Relaxed structures from a DFT study of a regular In-O bond near the interface of amorphous SiO2 on amorphous InGaZnO4 (model 2)

They can include metastable forms and reference structures, such as a clean host or a free molecule. Learned potentials proposed many of the starting structures, and made any amorphous part.

A reaction's end (Ga20H2In20O151Si35Zn20), relaxed in HSE06:
248
Lattice="11 0 0 0 11 0 0 0 26.7144" pbc="T T T"
In 8.427 5.747 0.108
In 0.025 9.054 0.063
O 3.539 9.081 0.088
Zn 9.055 1.16 0.215
O 7 1.442 0.202
Zn 10.756 3.512 0.616
O 7.247 3.953 0.585
O 6.751 6.907 0.727
O 6.827 9.467 0.915
Zn 5.911 0.14 0.993
O 9.782 10.559 0.991
Ga 2.567 10.545 1.089
Zn 2.699 7.593 1.205
O 9.781 7.843 1.301
Zn 2.378 2.579 1.732
O 3.992 6.283 1.699
O 4.245 0.023 1.807
O 9.534 2.419 1.755
O 1.483 9.189 1.79
O 1.026 4.077 2.029
O 1.663 0.872 2.147
O 9.105 5.344 2.088
In 8.525 9.239 2.251
Zn 10.585 0.758 2.425
Zn 10.732 6.575 2.358
In 7.92 3.432 2.608
In 5.759 6.67 2.573
O 1.516 6.859 2.93
O 3.544 3.364 2.981
In 2.862 5.281 3.176
O 6.611 2.029 3.387
O 7.485 7.656 3.437
Ga 4.557 10.276 3.493
O 8.921 10.828 3.518
O 6.773 5.096 3.634
Ga 1.648 8.609 3.628
O 3.537 8.768 3.73
In 0.091 3.632 3.82
Ga 8.508 6.004 3.815
O 6.353 10.201 3.781
Zn 4.812 2.399 4.042
O 0.145 1.653 4.201
Zn 1.918 0.846 4.269
Ga 7.364 0.671 4.415
O 9.165 4.085 4.383
O 4.436 6.278 4.418
O 10.078 6.742 4.422
O 3.871 0.627 4.533
O 0.928 10.024 4.602
Zn 10.066 0.116 5.123
O 1.54 4.691 5.056
Zn 6.881 8.687 5.115
Ga 5.736 5.178 5.308
Ga 3.705 7.723 5.464
O 8.611 1.38 5.631
O 4.577 3.679 5.598
O 1.778 7.802 5.552
O 5.014 9.02 5.98
Ga 2.765 3.661 6.086
In 0.229 6.379 6.132
O 6.611 6.779 6.122
O 8.312 9.596 6.073
O 2.297 1.871 6.168
O 6.147 0.984 6.262
In 8.991 3.298 6.39
O 7.032 4.277 6.388
Ga 1.091 9.514 6.457
In 4.33 0.033 6.554
O 10.984 0.01 6.881
O 9.511 5.384 7.113
O 3.932 6.714 7.064
Zn 6.101 2.743 7.24
Zn 7.847 0.451 7.275
Ga 0.851 1.56 7.305
Ga 7.7 5.855 7.308
O 2.679 9.906 7.292
O 10.843 3.092 7.361
Zn 5.513 7.782 7.53
O 10.859 8.373 7.459
Ga 9.045 8.879 7.55
O 2.784 4.127 7.847
O 7.97 2.35 8.082
O 1.037 6.148 8.19
Ga 2.916 5.94 8.351
O 8.136 7.493 8.357
O 4.389 0.618 8.64
Zn 10.954 4.548 8.682
O 8.376 10.177 8.749
Zn 3.328 2.53 8.848
O 1.657 1.473 8.955
O 5.368 3.073 9.006
O 7.049 5.376 9.022
O 5.353 8.804 9.085
In 3.443 9.765 9.241
Ga 0.599 7.858 9.272
O 2.507 7.802 9.65
Ga 8.516 2.74 9.765
Ga 8.592 6.233 9.824
O 9.895 1.553 9.941
Ga 5.551 4.686 9.877
O 3.997 5.706 9.857
Zn 9.861 10.614 9.989
O 9.338 4.44 10.125
O 0.501 9.599 10.101
O 10.214 7.119 10.216
In 7.077 9.025 10.163
Ga 0.614 2.029 10.315
In 5.22 1.368 10.469
O 0.909 3.87 10.608
O 3.624 2.696 10.848
O 7.349 2.117 11.085
O 3.397 10.655 11.147
Ga 3.494 7.07 11.188
O 7.757 7.194 11.194
O 6.093 10.607 11.308
O 8.724 9.783 11.476
Ga 2.558 3.958 11.552
O 5.911 4.724 11.667
Zn 10.487 4.704 11.849
O 0.684 1.113 11.857
O 5.132 7.735 11.867
In 1.457 10.185 11.896
O 2.744 5.702 12.238
In 9.501 7.956 12.282
In 7.694 0.405 12.419
O 2.609 8.419 12.431
Zn 6.843 3.383 12.642
In 4.504 9.578 12.58
O 10.657 6.329 12.801
In 6.542 6.38 12.774
O 2.091 3.437 13.249
Zn 1.275 7.203 13.271
O 6.176 1.729 13.356
O 10.067 3.423 13.445
O 0.118 9.034 13.404
O 7.9 4.778 13.585
In 0.662 2.04 13.714
O 7.974 7.644 13.883
O 1.423 0.137 14.079
O 8.875 0.409 14.055
O 5.315 10.446 14.195
In 2.996 4.997 14.304
O 5.002 5.907 14.284
Si 9.046 4.105 14.54
Si 5.465 0.982 14.619
Si 0.644 9.89 14.716
O 4.032 1.684 14.937
O 1.942 6.624 15.087
O 8.188 3.058 15.439
Si 7.899 7.925 15.484
O 4.061 8.084 15.517
Si 8.962 10.74 15.513
O 9.877 5.01 15.63
Si 5.05 6.82 15.632
O 1.7 9.126 15.625
O 7.95 9.508 15.731
O 10.469 10.226 15.738
O 0.273 2.401 15.842
O 6.387 1.179 15.939
O 2.54 3.75 15.86
O 6.502 7.314 16.002
Si 2.527 7.837 16.008
H 1.022 3.004 16.086
Si 3.566 2.573 16.196
H 0.2 1.683 16.489
Si 7.673 1.974 16.514
O 8.979 7.223 16.454
O 8.792 0.828 16.699
O 4.912 3.282 16.764
O 4.372 5.878 16.753
Si 9.631 5.852 17.005
O 2.797 1.656 17.262
Si 4.872 4.631 17.633
O 2.495 7.7 17.601
O 7.465 2.648 17.963
O 8.829 4.91 18.049
O 10.838 6.329 17.988
O 6.331 5.024 18.132
O 0.645 0.735 18.321
Si 1.984 1.651 18.635
Si 7.565 4.115 18.624
O 3.909 4.368 18.879
O 1.46 3.079 19.178
Si 2.672 7.835 19.188
O 9.882 9.707 19.224
Si 10.856 10.979 19.527
Si 10.969 6.518 19.611
O 3.169 9.304 19.626
O 2.975 0.959 19.699
O 3.766 6.813 19.76
O 1.271 7.432 19.869
O 7.479 3.987 20.226
Si 3.853 5.279 20.218
O 9.952 1.072 20.32
O 0.117 5.048 20.305
O 9.771 7.362 20.337
O 1.045 10.478 20.518
Si 2.649 10.576 20.469
Si 1.247 3.909 20.561
Si 9.336 8.907 20.569
O 2.584 4.707 21.02
O 5.205 5.181 21.036
O 7.752 8.95 20.956
Si 6.562 4.461 21.479
O 0.95 2.802 21.703
O 7.809 0.461 21.816
Si 9.427 0.52 21.756
O 9.886 9.916 21.779
O 3.261 10.704 21.933
O 5.673 9.852 22.242
Si 7.269 9.951 22.171
O 6.079 3.163 22.311
O 7.358 5.544 22.33
O 10.055 1.453 22.908
Si 4.467 10.625 22.984
Si 0.464 2.232 23.131
O 9.646 4.994 23.405
O 8.911 7.419 23.398
O 5.033 1.055 23.466
Si 8.318 5.915 23.559
Si 5.438 2.596 23.658
O 7.868 9.716 23.665
O 1.396 1.212 23.997
O 4.061 3.333 24.171
O 0.479 3.463 24.158
O 0.983 5.979 24.273
O 3.905 9.86 24.274
Si 8.911 8.698 24.386
Si 10.813 4.878 24.487
O 6.553 2.83 24.816
O 3.263 7.333 24.782
O 10.331 9.236 24.852
O 7.614 5.677 24.959
Si 4.03 8.658 25.333
Si 2.103 6.365 25.373
O 5.614 8.342 25.451
Si 1.236 1.286 25.625
Si 3.521 3.514 25.684
O 8.192 8.234 25.786
O 2.823 4.954 25.872
O 10.269 4.892 26.033
O 10.823 1.849 26.174
O 2.416 2.377 26.206
O 1.568 10.838 26.248
Si 6.398 2.899 26.426
Si 6.774 8.254 26.54
O 1.351 7.145 26.569
O 4.787 3.165 26.674

A reaction's end (Ga20H2In20O151Si35Zn20), relaxed in HSE06:
248
Lattice="11 0 0 0 11 0 0 0 26.7144" pbc="T T T"
O 6.974 1.417 0.137
In 8.369 5.711 0.07
In 0.012 9.058 0.081
O 3.53 9.075 0.118
Zn 9.036 1.164 0.21
O 7.245 3.912 0.533
Zn 10.729 3.53 0.614
O 6.735 6.888 0.735
O 6.819 9.454 0.92
Zn 5.899 0.128 0.968
O 9.766 10.57 0.988
Ga 2.562 10.546 1.107
Zn 2.685 7.581 1.219
O 9.788 7.872 1.341
O 9.517 2.416 1.747
Zn 2.36 2.591 1.726
O 3.994 6.282 1.709
O 4.249 0.024 1.814
O 1.478 9.193 1.809
O 1.008 4.086 2.02
O 9.08 5.343 2.065
O 1.662 0.879 2.151
In 8.519 9.252 2.272
Zn 10.579 0.768 2.429
Zn 10.73 6.574 2.359
In 7.915 3.437 2.599
In 5.757 6.675 2.594
O 1.521 6.857 2.936
O 3.537 3.364 2.971
In 2.874 5.285 3.195
O 6.619 2.028 3.388
O 7.49 7.653 3.45
Ga 4.577 10.278 3.498
O 8.939 10.838 3.533
O 6.776 5.089 3.634
Ga 1.656 8.608 3.643
O 3.549 8.773 3.741
In 0.099 3.642 3.824
Ga 8.517 5.997 3.812
O 6.374 10.204 3.788
Zn 4.817 2.405 4.026
O 0.164 1.663 4.206
Zn 1.932 0.85 4.282
Ga 7.377 0.683 4.435
O 9.171 4.08 4.381
O 4.451 6.279 4.425
O 10.095 6.72 4.422
O 3.887 0.63 4.538
O 0.947 10.029 4.622
Zn 10.096 0.122 5.137
O 1.557 4.683 5.067
Zn 6.908 8.689 5.129
Ga 5.752 5.162 5.316
Ga 3.726 7.727 5.471
O 8.642 1.384 5.643
O 4.582 3.679 5.581
O 1.795 7.8 5.558
O 5.043 9.019 5.986
Ga 2.782 3.646 6.096
In 0.252 6.374 6.147
O 6.626 6.755 6.125
O 8.35 9.582 6.087
O 2.323 1.855 6.207
O 6.191 0.967 6.268
In 9.041 3.295 6.408
O 7.061 4.25 6.388
Ga 1.12 9.52 6.474
In 4.357 0.036 6.556
O 0.01 0.014 6.904
O 9.544 5.375 7.107
O 3.959 6.718 7.064
Zn 7.904 0.43 7.286
Zn 6.178 2.712 7.265
Ga 7.726 5.833 7.303
O 2.71 9.905 7.307
Ga 0.883 1.551 7.363
O 10.884 3.088 7.403
Zn 5.545 7.778 7.534
O 10.906 8.381 7.491
Ga 9.08 8.862 7.57
O 2.809 4.116 7.857
O 8.057 2.318 8.114
O 1.089 6.15 8.209
O 8.164 7.463 8.338
Ga 2.964 5.925 8.351
O 4.425 0.615 8.639
Zn 0.048 4.529 8.729
Zn 3.363 2.516 8.848
O 8.427 10.164 8.767
O 1.675 1.471 9.019
O 5.408 3.063 8.99
O 7.116 5.315 9.027
O 5.398 8.799 9.092
Ga 0.665 7.877 9.295
In 3.495 9.774 9.257
O 2.564 7.831 9.677
Ga 8.586 2.713 9.805
O 4.075 5.735 9.838
Ga 8.662 6.194 9.79
Ga 5.598 4.66 9.883
Zn 9.896 10.595 10.028
O 9.962 1.538 10.12
O 9.425 4.415 10.134
O 10.261 7.122 10.18
In 7.108 8.984 10.198
O 0.551 9.602 10.197
Ga 0.698 2.033 10.438
In 5.251 1.347 10.481
O 1.012 3.884 10.678
O 3.69 2.706 10.821
O 7.344 2.11 11.079
O 7.816 7.14 11.141
Ga 3.608 7.119 11.172
O 3.493 10.656 11.168
O 6.139 10.594 11.348
O 8.75 9.722 11.463
Ga 2.683 3.987 11.575
O 5.87 4.705 11.701
Zn 10.547 4.67 11.893
O 5.233 7.774 11.887
O 0.939 1.221 12.018
In 1.558 10.233 11.958
O 2.889 5.756 12.243
In 9.614 7.928 12.216
In 7.732 0.39 12.414
O 2.701 8.439 12.49
Zn 6.828 3.333 12.649
In 6.656 6.349 12.735
O 10.802 6.335 12.742
In 4.58 9.606 12.663
Zn 1.443 7.083 13.245
O 2.476 3.458 13.314
O 6.16 1.713 13.427
O 10.254 3.528 13.522
O 7.957 4.686 13.504
O 0.171 8.959 13.481
O 9.188 0.638 13.723
O 8.144 7.491 13.763
In 0.86 2.109 13.912
O 1.659 10.956 14.123
In 3.391 5 14.252
O 5.321 10.482 14.328
O 5.267 6.032 14.41
Si 9.072 4.051 14.521
Si 5.413 1.04 14.718
Si 0.864 9.724 14.715
O 3.929 1.647 14.988
O 8.458 9.682 15.017
O 2.166 6.431 15.119
Si 9.325 0.11 15.246
Si 8.134 8.152 15.241
O 8.194 2.932 15.323
O 10.506 1.445 15.432
O 4.119 8.088 15.591
O 1.624 2.859 15.699
O 9.677 4.997 15.714
Si 5.341 7.051 15.693
O 6.642 7.926 15.807
O 1.697 8.891 15.779
O 10.66 10.104 15.852
O 6.201 1.468 16.088
Si 3.094 2.485 16.073
Si 2.643 7.657 16.072
O 3.944 3.953 16.186
H 10.876 1.675 16.288
O 9.061 7.408 16.349
Si 7.702 1.937 16.494
O 8.541 0.577 16.587
H 0.055 10.472 16.66
Si 9.322 5.94 16.98
O 5.115 6.146 17.005
O 3.082 1.791 17.523
Si 4.625 4.702 17.483
O 2.651 7.416 17.654
O 8.066 5.296 17.803
O 7.99 2.625 17.932
O 5.86 3.882 18.033
O 10.475 6.133 18.105
O 0.71 0.659 18.342
Si 7.396 4 18.509
Si 2.011 1.664 18.707
O 3.562 4.802 18.668
O 1.384 3.058 19.212
Si 2.584 7.827 19.21
O 9.883 9.7 19.252
O 3.009 9.36 19.475
Si 10.83 6.484 19.648
Si 10.857 10.972 19.581
O 1.093 7.481 19.692
O 2.913 0.986 19.86
O 7.476 4.033 20.12
O 3.578 6.954 20.115
Si 3.757 5.363 20.183
O 9.941 1.079 20.332
O 0.135 5.071 20.401
O 9.69 7.357 20.424
Si 2.594 10.543 20.501
Si 1.233 3.89 20.601
Si 9.296 8.918 20.6
O 0.995 10.47 20.615
O 5.224 5.155 20.74
O 2.627 4.6 21.034
O 7.711 8.987 20.967
Si 6.532 4.479 21.366
O 0.923 2.785 21.732
O 7.779 0.488 21.839
Si 9.396 0.541 21.773
O 9.839 9.933 21.804
O 3.235 10.498 21.95
O 5.997 3.228 22.237
Si 7.259 9.971 22.207
O 7.304 5.551 22.262
O 5.671 9.84 22.3
O 10.019 1.464 22.932
Si 4.442 10.608 22.996
Si 0.431 2.236 23.16
O 4.935 1.101 23.335
O 9.602 5.011 23.384
O 8.836 7.423 23.378
Si 8.253 5.912 23.517
Si 5.377 2.625 23.585
O 7.871 9.74 23.697
O 1.372 1.219 24.013
O 4.018 3.362 24.138
O 0.439 3.482 24.164
O 0.944 5.999 24.272
Si 8.891 8.68 24.396
O 3.931 9.925 24.352
Si 10.768 4.899 24.473
O 6.504 2.801 24.745
O 3.22 7.377 24.771
O 7.544 5.654 24.911
O 10.322 9.185 24.86
Si 2.073 6.387 25.365
Si 4.016 8.671 25.357
O 5.593 8.319 25.467
Si 1.226 1.293 25.643
Si 3.499 3.534 25.661
O 8.175 8.194 25.792
O 2.808 4.978 25.85
O 10.221 4.904 26.018
O 10.812 1.859 26.18
O 2.4 2.397 26.2
O 1.563 10.845 26.263
Si 6.378 2.877 26.363
O 4.777 3.175 26.63
O 1.332 7.15 26.578
Si 6.759 8.236 26.552
